Relaxed structures: Fm-3m Na2S(110) on Fm-3m KCl(100)

4 cells of Na2S(110) on 6 of KCl(100), with [001] along [001]; the film is strained by +2.2% and −3.6% in the plane and +0.6% along its normal. The learned potential PET-MAD placed the film on the substrate, for up to three pairs of terminations. DFT then relaxed up to 6 Å on each side of the interface, with the rest of the substrate held and the rest of the film rigid, and the same atoms of each slab alone.

The interface (36 Cl, 36 K, 64 Na and 32 S atoms), relaxed in r2SCAN+rVV10:
168
Lattice="4.4126 4.4126 0 -13.2377 13.2377 0 0 0 48" pbc="T T F"
Cl -0.002 0.002 6.738
Cl -4.415 4.414 6.738
Cl -0.002 4.414 6.738
Cl -8.828 8.827 6.738
Cl -4.415 8.827 6.738
Cl -8.828 13.239 6.738
K -2.207 2.208 6.763
K 2.205 2.208 6.763
K -6.62 6.621 6.763
K -2.207 6.621 6.763
K -11.033 11.033 6.763
K -6.62 11.033 6.763
K 0.007 0.005 9.855
Cl -2.204 2.209 9.856
Cl 2.209 2.209 9.856
K -4.405 4.418 9.855
K 0.007 4.418 9.855
Cl -6.617 6.622 9.856
Cl -2.204 6.622 9.856
K -8.818 8.83 9.855
K -4.405 8.83 9.855
Cl -11.029 11.035 9.856
Cl -6.617 11.035 9.856
K -8.818 13.243 9.855
Cl 0 0 12.98
K -2.206 2.206 12.98
K 2.206 2.206 12.98
Cl -4.413 4.413 12.98
Cl 0 4.413 12.98
K -6.619 6.619 12.98
K -2.206 6.619 12.98
Cl -8.825 8.825 12.98
Cl -4.413 8.825 12.98
K -11.031 11.031 12.98
K -6.619 11.031 12.98
Cl -8.825 13.238 12.98
K 0 0 16.1
Cl -2.206 2.206 16.1
Cl 2.206 2.206 16.1
K -4.413 4.413 16.1
K 0 4.413 16.1
Cl -6.619 6.619 16.1
Cl -2.206 6.619 16.1
K -8.825 8.825 16.1
K -4.413 8.825 16.1
Cl -11.031 11.031 16.1
Cl -6.619 11.031 16.1
K -8.825 13.238 16.1
K -2.124 2.27 19.175
Cl 4.372 4.392 19.187
K -6.538 6.65 19.24
K -2.252 6.6 19.249
Cl -0.005 8.766 19.187
Cl -4.365 8.89 19.189
K -6.656 10.976 19.184
K -10.984 11.102 19.233
Cl -8.741 13.272 19.187
Cl 0.081 4.482 19.264
Cl -4.455 13.184 19.266
K -11.035 15.387 19.255
Cl -1.94 2.43 22.266
K 4.231 4.359 22.292
Cl -6.284 6.674 22.326
K -0.015 8.601 22.286
K -4.299 9.068 22.296
Cl -6.784 10.827 22.285
Cl -10.936 11.333 22.322
K -8.542 13.315 22.287
K 0.216 4.626 22.35
Cl -2.444 6.581 22.366
K -4.568 13.083 22.363
Cl -11.03 15.173 22.369
Na -1.91 2.415 25.038
Na -6.693 10.873 25.046
Na -5.633 5.67 25.131
Na -2.974 7.609 25.132
Na -11.88 11.943 25.122
Na -9.939 14.601 25.144
S 3.042 4.066 25.294
S -0.265 7.346 25.283
S -3.93 10.34 25.29
S -7.202 13.641 25.279
Na 0.526 4.835 25.811
Na -4.692 12.856 25.819
Na -0.353 0.654 27.549
Na 1.891 2.776 27.543
S -0.922 3.398 27.527
Na -3.672 3.955 27.541
Na -1.549 6.204 27.541
S -4.297 6.64 27.463
Na -7.042 7.079 27.539
S -7.665 9.893 27.532
Na -10.471 10.521 27.538
Na -8.219 12.645 27.543
S -10.906 13.266 27.463
Na -4.919 9.326 27.551
Na -2.09 2.227 29.845
S 2.879 3.888 29.844
Na 0.125 4.444 29.844
Na -5.4 5.536 29.845
S -0.431 7.197 29.844
Na -3.184 7.753 29.844
Na -8.709 8.846 29.845
S -3.74 10.507 29.844
Na -6.494 11.063 29.844
Na -12.019 12.155 29.845
S -7.05 13.816 29.844
Na -9.803 14.372 29.844
Na -0.426 0.583 32.147
Na 1.771 2.778 32.148
S -0.982 3.336 32.147
Na -3.736 3.892 32.147
Na -1.539 6.088 32.148
S -4.292 6.646 32.147
Na -7.045 7.202 32.147
Na -4.848 9.397 32.148
S -7.601 9.955 32.147
Na -10.355 10.511 32.147
Na -8.158 12.707 32.148
S -10.911 13.264 32.147
Na -2.09 2.227 34.451
S 2.879 3.888 34.451
Na 0.125 4.444 34.45
Na -5.4 5.536 34.451
S -0.431 7.197 34.451
Na -3.184 7.753 34.45
Na -8.709 8.846 34.451
S -3.74 10.507 34.451
Na -6.494 11.063 34.45
Na -12.019 12.155 34.451
S -7.05 13.816 34.451
Na -9.803 14.372 34.45
Na -0.426 0.583 36.754
Na 1.771 2.778 36.755
S -0.982 3.336 36.754
Na -3.736 3.892 36.754
Na -1.539 6.088 36.755
S -4.292 6.646 36.754
Na -7.045 7.202 36.754
Na -4.848 9.397 36.755
S -7.601 9.955 36.754
Na -10.355 10.511 36.754
Na -8.158 12.707 36.755
S -10.911 13.264 36.754
Na -2.083 2.231 39.037
Na 0.12 4.437 39.037
Na -5.392 5.54 39.037
Na -3.189 7.747 39.037
Na -8.701 8.85 39.037
Na -6.498 11.056 39.037
Na -12.011 12.159 39.037
Na -9.808 14.365 39.037
S 2.88 3.887 39.096
S -0.429 7.197 39.096
S -3.738 10.506 39.096
S -7.048 13.816 39.096
Na -0.348 0.657 41.294
Na 1.69 2.692 41.284
S -0.979 3.332 41.295
Na -3.657 3.966 41.294
Na -1.62 6.001 41.284
S -4.289 6.641 41.295
Na -6.967 7.276 41.294
Na -4.929 9.311 41.284
S -7.598 9.951 41.295
Na -10.276 10.585 41.294
Na -8.239 12.62 41.284
S -10.908 13.26 41.295

The strained slab of Fm-3m Na2S(110) alone (64 Na and 32 S atoms), relaxed in r2SCAN+rVV10:
96
Lattice="4.4126 4.4126 0 -13.2377 13.2377 0 0 0 30.24" pbc="T T F"
S 2.889 3.889 7.126
Na 0.209 4.521 7.132
Na 2.251 6.562 7.134
S -0.421 7.199 7.127
Na -3.099 7.833 7.124
Na -1.059 9.869 7.135
S -3.728 10.509 7.127
Na -6.408 11.141 7.125
Na -4.367 13.181 7.141
S -7.038 13.818 7.127
Na -9.718 14.451 7.123
Na -7.678 16.488 7.136
S -0.972 3.341 9.326
S -4.281 6.652 9.325
S -7.59 9.962 9.326
S -10.9 13.271 9.324
Na -0.418 0.585 9.382
Na 1.785 2.787 9.386
Na -3.729 3.896 9.383
Na -1.524 6.095 9.385
Na -7.039 7.204 9.386
Na -4.835 9.403 9.383
Na -10.348 10.513 9.386
Na -8.146 12.715 9.382
Na -2.081 2.234 11.667
S 2.888 3.894 11.666
Na 0.134 4.451 11.666
Na -5.391 5.543 11.667
S -0.421 7.204 11.666
Na -3.175 7.76 11.666
Na -8.7 8.853 11.667
S -3.731 10.513 11.666
Na -6.484 11.07 11.666
Na -12.009 12.162 11.667
S -7.04 13.823 11.666
Na -9.794 14.379 11.666
Na -0.417 0.59 13.969
Na 1.78 2.785 13.97
S -0.973 3.343 13.969
Na -3.727 3.899 13.969
Na -1.529 6.095 13.97
S -4.282 6.652 13.969
Na -7.036 7.209 13.969
Na -4.839 9.404 13.97
S -7.592 9.962 13.969
Na -10.345 10.518 13.969
Na -8.148 12.714 13.97
S -10.901 13.271 13.969
Na -2.081 2.234 16.273
S 2.888 3.894 16.272
Na 0.134 4.451 16.272
Na -5.391 5.543 16.273
S -0.421 7.204 16.272
Na -3.175 7.76 16.272
Na -8.7 8.853 16.273
S -3.731 10.513 16.272
Na -6.484 11.07 16.272
Na -12.009 12.162 16.273
S -7.04 13.823 16.272
Na -9.794 14.379 16.272
Na -0.417 0.59 18.575
Na 1.78 2.785 18.576
S -0.973 3.343 18.576
Na -3.727 3.899 18.575
Na -1.529 6.095 18.576
S -4.282 6.652 18.576
Na -7.036 7.209 18.575
Na -4.839 9.404 18.576
S -7.592 9.962 18.576
Na -10.345 10.518 18.575
Na -8.148 12.714 18.576
S -10.901 13.271 18.576
Na -2.074 2.238 20.859
S 2.89 3.894 20.918
Na 0.13 4.444 20.859
Na -5.383 5.547 20.859
S -0.42 7.204 20.918
Na -3.18 7.753 20.859
Na -8.692 8.857 20.859
S -3.729 10.513 20.918
Na -6.489 11.063 20.859
Na -12.002 12.166 20.859
S -7.039 13.823 20.918
Na -9.799 14.372 20.859
Na -0.339 0.664 23.116
Na 1.699 2.699 23.105
S -0.97 3.339 23.117
Na -3.648 3.973 23.116
Na -1.61 6.008 23.105
S -4.28 6.648 23.117
Na -6.957 7.283 23.116
Na -4.92 9.318 23.105
S -7.589 9.958 23.117
Na -10.267 10.592 23.116
Na -8.229 12.627 23.105
S -10.899 13.267 23.117
